Relaxed structures: V6PtIn

One point defect at a time was put into V6PtIn: In vacancy; Pt-on-In antisite. The perfect cell has 32 atoms. Its lattice was held, and the atoms relaxed.

V6PtIn (Pm-3), relaxed in r2SCAN+rVV10:
{"group": "Pm-3", "cell": {"a": 4.844}, "sites": [["In", "1b", 0.5, 0.5, 0.5], ["Pt", "1a", 0, 0, 0], ["V", "6g", 0, 0.2397, 0.5]]}

A neutral In vacancy in V6PtIn (Pm-3), 32-atom cell, relaxed in r2SCAN:
{"group": "Im-3", "cell": {"a": 9.715}, "sites": [["In", "6b", 0, 0, 0.5], ["Pt", "8c", 0.25, 0.25, 0.25], ["V", "24g", 0, 0.2388, 0.1241], ["V", "24g", 0, 0.251, 0.3679]]}

A neutral In vacancy in V6PtIn (Pm-3), 32-atom cell, relaxed in PBEsol:
{"group": "Im-3", "cell": {"a": 9.65}, "sites": [["In", "6b", 0, 0, 0.5], ["Pt", "8c", 0.25, 0.25, 0.25], ["V", "24g", 0, 0.2388, 0.1244], ["V", "24g", 0, 0.2511, 0.3677]]}

A neutral In vacancy in V6PtIn (Pm-3), 32-atom cell, relaxed in r2SCAN+rVV10:
{"group": "Im-3", "cell": {"a": 9.687}, "sites": [["In", "6b", 0, 0, 0.5], ["Pt", "8c", 0.25, 0.25, 0.25], ["V", "24g", 0, 0.2387, 0.1241], ["V", "24g", 0, 0.251, 0.3681]]}

A neutral Pt-on-In antisite in V6PtIn (Pm-3), 32-atom cell, relaxed in r2SCAN:
{"group": "Im-3", "cell": {"a": 9.715}, "sites": [["In", "6b", 0, 0, 0.5], ["Pt", "2a", 0, 0, 0], ["Pt", "8c", 0.25, 0.25, 0.25], ["V", "24g", 0, 0.2458, 0.1256], ["V", "24g", 0, 0.2491, 0.3678]]}

A neutral Pt-on-In antisite in V6PtIn (Pm-3), 32-atom cell, relaxed in PBEsol:
{"group": "Im-3", "cell": {"a": 9.65}, "sites": [["In", "6b", 0, 0, 0.5], ["Pt", "2a", 0, 0, 0], ["Pt", "8c", 0.25, 0.25, 0.25], ["V", "24g", 0, 0.2455, 0.1263], ["V", "24g", 0, 0.2494, 0.3677]]}

A neutral Pt-on-In antisite in V6PtIn (Pm-3), 32-atom cell, relaxed in r2SCAN+rVV10:
{"group": "Im-3", "cell": {"a": 9.687}, "sites": [["In", "6b", 0, 0, 0.5], ["Pt", "2a", 0, 0, 0], ["Pt", "8c", 0.25, 0.25, 0.25], ["V", "24g", 0, 0.2459, 0.1257], ["V", "24g", 0, 0.2491, 0.368]]}
